Relaxed structures: Fm-3m Co(110) on Cmcm CaAg(001)

8 cells of Co(110) on 3 of CaAg(001), with [1-1-1] along [1-10]; the film is strained by −1.4% and −1.6% in the plane and +1.7% along its normal. The learned potential PET-MAD placed the film on the substrate, for up to three pairs of terminations. DFT then relaxed up to 6 Å on each side of the interface, with the rest of the substrate held and the rest of the film rigid, and the same atoms of each slab alone.

The strained slab of Fm-3m Co(110) alone (Co80), relaxed in r2SCAN+rVV10:
80
Lattice="-1.9897 5.638 0 -9.9486 -5.638 0 0 0 25.6" pbc="T T F"
Co -8.04 -3.453 7.304
Co -10.03 -2.044 7.304
Co -4.061 -2.044 7.304
Co -6.051 -0.634 7.304
Co -8.04 0.775 7.304
Co -2.071 0.775 7.304
Co -4.061 2.185 7.304
Co -2.071 5.004 7.304
Co -10.029 -4.159 8.397
Co -6.05 -2.749 8.397
Co -8.039 -1.34 8.397
Co -10.029 0.07 8.397
Co -4.06 0.07 8.397
Co -6.05 1.479 8.397
Co -2.07 2.889 8.397
Co -4.06 4.298 8.397
Co -8.04 -3.454 9.677
Co -10.029 -2.044 9.677
Co -4.06 -2.044 9.677
Co -6.05 -0.635 9.677
Co -8.04 0.775 9.677
Co -2.07 0.775 9.677
Co -4.06 2.184 9.677
Co -2.07 5.003 9.677
Co -10.029 -4.159 10.921
Co -6.05 -2.749 10.921
Co -8.04 -1.34 10.921
Co -10.029 0.07 10.921
Co -4.06 0.07 10.921
Co -6.05 1.479 10.921
Co -2.07 2.889 10.921
Co -4.06 4.298 10.921
Co -8.04 -3.454 12.183
Co -10.029 -2.044 12.183
Co -4.06 -2.044 12.183
Co -6.05 -0.635 12.183
Co -8.04 0.775 12.183
Co -2.071 0.775 12.183
Co -4.06 2.184 12.183
Co -2.071 5.003 12.183
Co -10.03 -4.159 13.429
Co -6.05 -2.749 13.429
Co -8.04 -1.339 13.429
Co -10.03 0.07 13.429
Co -4.06 0.07 13.429
Co -6.05 1.48 13.429
Co -2.071 2.889 13.429
Co -4.06 4.299 13.429
Co -8.04 -3.454 14.688
Co -10.03 -2.044 14.688
Co -4.06 -2.044 14.688
Co -6.05 -0.635 14.688
Co -8.04 0.775 14.688
Co -2.071 0.775 14.688
Co -4.06 2.184 14.688
Co -2.071 5.003 14.688
Co -10.03 -4.159 15.947
Co -6.05 -2.749 15.947
Co -8.04 -1.339 15.947
Co -10.03 0.07 15.947
Co -4.06 0.07 15.947
Co -6.05 1.48 15.947
Co -2.071 2.889 15.947
Co -4.06 4.299 15.947
Co -8.04 -3.454 17.206
Co -10.03 -2.044 17.206
Co -4.06 -2.044 17.206
Co -6.05 -0.635 17.206
Co -8.04 0.775 17.206
Co -2.071 0.775 17.206
Co -4.06 2.184 17.206
Co -2.071 5.003 17.206
Co -10.03 -4.159 18.465
Co -6.05 -2.749 18.465
Co -8.04 -1.339 18.465
Co -10.03 0.07 18.465
Co -4.06 0.07 18.465
Co -6.05 1.48 18.465
Co -2.071 2.889 18.465
Co -4.06 4.299 18.465
